Relaxed crystal structures

LiNbS2 (P63/mmc), relaxed in r2SCAN+D4:
{"group": "P6_3/mmc", "cell": {"a": 3.361, "c": 12.821}, "sites": [["Li", "2a", 0, 0, 0], ["Nb", "2b", 0, 0, 0.25], ["S", "4f", "1/3", "2/3", 0.1274]]}

NbSCl (R3m), relaxed in r2SCAN+D4:
{"group": "R3m", "cell": {"a": 3.277, "c": 19.004}, "sites": [["Nb", "3a", 0, 0, 0], ["S", "3a", "1/3", "2/3", 0.0821], ["Cl", "3a", "1/3", "2/3", -0.088]]}

NbHS2 (P63/mmc), relaxed in r2SCAN+D4:
{"group": "P6_3/mmc", "cell": {"a": 3.329, "c": 12.809}, "sites": [["Nb", "2b", 0, 0, 0.25], ["S", "4f", "1/3", "2/3", 0.1226], ["H", "2d", "1/3", "2/3", 0.75]]}

HfNbHS4 (P3m1), relaxed in r2SCAN+D4:
{"group": "P3m1", "cell": {"a": 3.457, "c": 12.533}, "sites": [["Nb", "1a", 0, 0, 0], ["H", "1c", "2/3", "1/3", 0.0002], ["S", "1b", "1/3", "2/3", 0.1276], ["S", "1b", "1/3", "2/3", 0.8726], ["S", "1a", 0, 0, 0.3796], ["Hf", "1b", "1/3", "2/3", 0.5001], ["S", "1c", "2/3", "1/3", 0.6208]]}

HfNbHS4 (P63/mmc), relaxed in r2SCAN+D4:
{"group": "P6_3/mmc", "cell": {"a": 3.457, "c": 24.753}, "sites": [["Hf", "2a", 0, 0, 0], ["Nb", "2c", "1/3", "2/3", 0.25], ["H", "2b", 0, 0, 0.25], ["S", "4f", "1/3", "2/3", 0.0611], ["S", "4f", "2/3", "1/3", 0.1854]]}

Hf2NbHS6 (R3m), relaxed in r2SCAN+D4:
{"group": "R3m", "cell": {"a": 3.51, "c": 54.969}, "sites": [["Nb", "3a", 0, 0, 0], ["H", "3a", "2/3", "1/3", 0], ["S", "3a", "1/3", "2/3", 0.0288], ["S", "3a", 0, 0, 0.0849], ["Hf", "3a", "2/3", "1/3", 0.112], ["S", "3a", "1/3", "2/3", 0.1391], ["S", "3a", 0, 0, 0.1949], ["Hf", "3a", "2/3", "1/3", 0.222], ["S", "3a", "1/3", "2/3", 0.2491], ["S", "3a", 0, 0, 0.3046]]}

NbNS (Pmmn), relaxed in r2SCAN+D4:
{"group": "Pmmn", "origin": 2, "cell": {"a": 3.919, "b": 3.31, "c": 8.063}, "sites": [["Nb", "2b", 0.25, 0.75, 0.1233], ["N", "2a", 0.25, 0.25, 0.9521], ["S", "2a", 0.25, 0.25, 0.3392]]}

Hf2NbHS6 (R3m), relaxed in r2SCAN+rVV10:
{"group": "R3m", "cell": {"a": 3.506, "c": 54.301}, "sites": [["Nb", "3a", 0, 0, 0], ["H", "3a", "2/3", "1/3", 0.0001], ["S", "3a", "1/3", "2/3", 0.0292], ["S", "3a", 0, 0, 0.0846], ["Hf", "3a", "2/3", "1/3", 0.1121], ["S", "3a", "1/3", "2/3", 0.1396], ["S", "3a", 0, 0, 0.1945], ["Hf", "3a", "2/3", "1/3", 0.222], ["S", "3a", "1/3", "2/3", 0.2494], ["S", "3a", 0, 0, 0.3042]]}

Hf2NbHS6 (P63/mmc), relaxed in r2SCAN+D4:
{"group": "P6_3/mmc", "cell": {"a": 3.51, "c": 36.718}, "sites": [["Hf", "4e", 0, 0, 0.0823], ["Nb", "2c", "1/3", "2/3", 0.25], ["H", "2b", 0, 0, 0.25], ["S", "4f", "2/3", "1/3", 0.0418], ["S", "4f", "1/3", "2/3", 0.1229], ["S", "4f", "2/3", "1/3", 0.2069]]}

Hf2NbHS6 (Cm), relaxed in r2SCAN+D4:
{"group": "Cm", "cell": {"a": 18.84, "b": 3.585, "c": 6.02, "beta": 90.52}, "sites": [["Nb", "2a", 0, 0, 0], ["Hf", "2a", 0.3208, 0, -0.0137], ["Hf", "2a", 0.655, 0, 0.0068], ["S", "2a", 0.1048, 0, 0.2511], ["S", "2a", 0.4395, 0, 0.2303], ["S", "2a", 0.7719, 0, 0.2364], ["S", "2a", 0.8848, 0, 0.7671], ["S", "2a", 0.5491, 0, 0.7519], ["S", "2a", 0.2118, 0, 0.7585], ["H", "2a", 0.4479, 0, 0.4546]]}
